Relaxed surfaces of Mn2B (I4/mcm)

Miller indices refer to the conventional cell with roughly a = 5.1 Å, c = 4.2 Å. A slab's termination, or an adsorbate's site, needn't be the most stable one. Unless it was free, the lattice is the bulk crystal's, which may come from another functional.

A (211) slab (10 B and 20 Mn atoms, net moment 1.9 μB), relaxed in r2SCAN:
30
Lattice="4.1482 0 0 -0.9143 6.5599 0 0 0 23.3639" pbc="T T F"
Mn 0.564 0.914 7.231
B 1.69 4.17 7.25
Mn -0.405 4.728 7.432
Mn 2.734 2.502 7.771
B 0.68 2.929 7.865
Mn 1.693 6.293 7.895
B 3.536 1.167 9.227
Mn 1.631 4.266 9.378
Mn -0.4 5.93 9.62
Mn 1.502 1.623 9.655
Mn 3.657 3.258 9.973
B 1.659 6.375 10.103
B 0.498 4.736 11.223
Mn 3.586 1.259 11.374
Mn 1.541 2.904 11.668
Mn 2.59 5.149 11.678
Mn 1.457 0.245 11.991
B 3.628 3.311 12.146
B 2.472 1.714 13.242
Mn 0.476 4.789 13.377
Mn 2.623 6.429 13.713
Mn 0.398 2.127 13.75
Mn 2.499 3.813 13.969
B 1.516 0.353 14.141
Mn 2.458 1.818 15.429
B -0.69 5.152 15.436
Mn 1.411 5.685 15.782
Mn 0.429 3.372 15.859
Mn 0.333 0.662 16.101
B 2.514 3.873 16.08

A (211) slab with H added as an adsorbate (20 B, 1 H and 40 Mn atoms, net moment 3.4 μB), relaxed in r2SCAN with the first 32 atoms held:
61
Lattice="3.2339 6.5599 0 -5.0625 6.5599 0 0 0 23.3639" pbc="T T F"
B -2.458 4.17 6
B 1.69 4.17 6
Mn -4.498 7.474 5.981
Mn -0.35 7.474 5.981
Mn -0.405 4.728 6.182
Mn -1.319 11.288 6.182
Mn -1.414 2.502 6.521
Mn -2.328 9.061 6.521
B 0.68 2.929 6.615
Mn -2.455 6.293 6.645
Mn 1.693 6.293 6.645
B -0.234 9.489 6.615
B -0.613 1.167 7.977
B -1.527 7.727 7.977
Mn -2.517 4.266 8.128
Mn 1.631 4.266 8.128
Mn -4.548 5.93 8.37
Mn -0.4 5.93 8.37
Mn -3.561 8.183 8.405
Mn 0.587 8.183 8.405
Mn -0.492 3.258 8.723
Mn -1.406 9.817 8.723
B -2.489 6.375 8.853
B 1.659 6.375 8.853
B -3.65 4.736 9.973
B 0.498 4.736 9.973
Mn -0.562 1.259 10.124
Mn -1.477 7.818 10.124
Mn -1.558 5.149 10.428
Mn -3.522 9.464 10.418
Mn 0.627 9.464 10.418
Mn -2.473 11.709 10.428
Mn -3.602 6.801 10.734
Mn 0.541 6.802 10.72
B -0.516 3.313 10.895
B -1.434 9.864 10.897
B -2.589 8.275 11.991
B 1.552 8.267 11.989
Mn -3.664 4.791 12.123
Mn 0.47 4.799 12.138
Mn -1.538 6.433 12.447
Mn 2.634 6.429 12.435
Mn 0.389 2.128 12.507
Mn -0.517 8.682 12.504
Mn -1.651 3.802 12.715
Mn -2.565 10.377 12.708
B -3.553 6.897 12.897
B 0.603 6.901 12.859
B -1.587 11.728 14.126
B -0.682 5.151 14.184
Mn -2.606 8.374 14.186
Mn 1.534 8.356 14.169
Mn -2.713 5.682 14.531
Mn 1.418 5.672 14.467
Mn 0.447 3.377 14.638
Mn -0.489 9.943 14.576
B -1.636 3.859 14.811
B -2.527 10.46 14.821
Mn -4.728 7.21 14.882
Mn -0.57 7.227 14.863
H 1.521 7.128 15.463

A (211) slab with Cl added as an adsorbate (20 B, 1 Cl and 40 Mn atoms, net moment 4.2 μB), relaxed in r2SCAN with the first 32 atoms held:
61
Lattice="3.2339 6.5599 0 -5.0625 6.5599 0 0 0 23.3639" pbc="T T F"
B -2.458 4.17 6
B 1.69 4.17 6
Mn -4.498 7.474 5.981
Mn -0.35 7.474 5.981
Mn -0.405 4.728 6.182
Mn -1.319 11.288 6.182
Mn -1.414 2.502 6.521
Mn -2.328 9.061 6.521
B 0.68 2.929 6.615
Mn -2.455 6.293 6.645
Mn 1.693 6.293 6.645
B -0.234 9.489 6.615
B -0.613 1.167 7.977
B -1.527 7.727 7.977
Mn -2.517 4.266 8.128
Mn 1.631 4.266 8.128
Mn -4.548 5.93 8.37
Mn -0.4 5.93 8.37
Mn -3.561 8.183 8.405
Mn 0.587 8.183 8.405
Mn -0.492 3.258 8.723
Mn -1.406 9.817 8.723
B -2.489 6.375 8.853
B 1.659 6.375 8.853
B -3.65 4.736 9.973
B 0.498 4.736 9.973
Mn -0.562 1.259 10.124
Mn -1.477 7.818 10.124
Mn -1.558 5.149 10.428
Mn -3.522 9.464 10.418
Mn 0.627 9.464 10.418
Mn -2.473 11.709 10.428
Mn -3.604 6.793 10.705
Mn 0.544 6.798 10.705
B -0.515 3.31 10.892
B -1.423 9.883 10.888
B -2.589 8.258 11.987
B 1.562 8.263 11.996
Mn 0.468 4.813 12.131
Mn -3.673 4.821 12.16
Mn -1.52 6.437 12.437
Mn 2.618 6.431 12.415
Mn 0.39 2.104 12.507
Mn -0.519 8.675 12.504
Mn -1.655 3.805 12.688
Mn -2.574 10.356 12.678
B -3.544 6.885 12.891
B 0.608 6.894 12.885
B -0.667 5.148 14.093
B -1.604 11.707 14.075
Mn -2.6 8.391 14.168
Mn 1.546 8.361 14.192
Mn -2.733 5.615 14.483
Mn 1.434 5.657 14.463
Mn 0.435 3.375 14.608
Mn -0.466 9.923 14.647
B -1.591 3.848 14.784
B -2.539 10.452 14.794
Mn -4.745 7.198 14.959
Mn -0.54 7.194 14.976
Cl -2.715 6.905 16.43

A (211) slab with Cl added as an adsorbate (20 B, 1 Cl and 40 Mn atoms, net moment 4.4 μB), relaxed in r2SCAN with the first 32 atoms held:
61
Lattice="3.2339 6.5599 0 -5.0625 6.5599 0 0 0 23.3639" pbc="T T F"
B -2.458 4.17 6
B 1.69 4.17 6
Mn -4.498 7.474 5.981
Mn -0.35 7.474 5.981
Mn -0.405 4.728 6.182
Mn -1.319 11.288 6.182
Mn -1.414 2.502 6.521
Mn -2.328 9.061 6.521
B 0.68 2.929 6.615
Mn -2.455 6.293 6.645
Mn 1.693 6.293 6.645
B -0.234 9.489 6.615
B -0.613 1.167 7.977
B -1.527 7.727 7.977
Mn -2.517 4.266 8.128
Mn 1.631 4.266 8.128
Mn -4.548 5.93 8.37
Mn -0.4 5.93 8.37
Mn -3.561 8.183 8.405
Mn 0.587 8.183 8.405
Mn -0.492 3.258 8.723
Mn -1.406 9.817 8.723
B -2.489 6.375 8.853
B 1.659 6.375 8.853
B -3.65 4.736 9.973
B 0.498 4.736 9.973
Mn -0.562 1.259 10.124
Mn -1.477 7.818 10.124
Mn -1.558 5.149 10.428
Mn -3.522 9.464 10.418
Mn 0.627 9.464 10.418
Mn -2.473 11.709 10.428
Mn -3.604 6.806 10.749
Mn 0.541 6.809 10.738
B -0.526 3.302 10.91
B -1.434 9.868 10.899
B -2.583 8.277 11.984
B 1.571 8.29 11.982
Mn -3.644 4.789 12.123
Mn 0.479 4.796 12.123
Mn 0.405 2.132 12.516
Mn -1.531 6.43 12.484
Mn 2.647 6.433 12.459
Mn -0.506 8.692 12.502
Mn -1.641 3.828 12.732
Mn -2.566 10.377 12.696
B -3.553 6.893 12.924
B 0.619 6.92 12.884
B -1.594 11.724 14.052
B -0.676 5.168 14.167
Mn -2.59 8.402 14.156
Mn 1.575 8.376 14.161
Mn 1.424 5.695 14.525
Mn -0.479 9.959 14.538
Mn 0.446 3.387 14.616
Mn -2.698 5.714 14.664
B -1.618 3.861 14.806
Mn -0.545 7.256 14.829
B -2.502 10.468 14.813
Mn -4.727 7.217 14.904
Cl -3.408 6.585 16.717
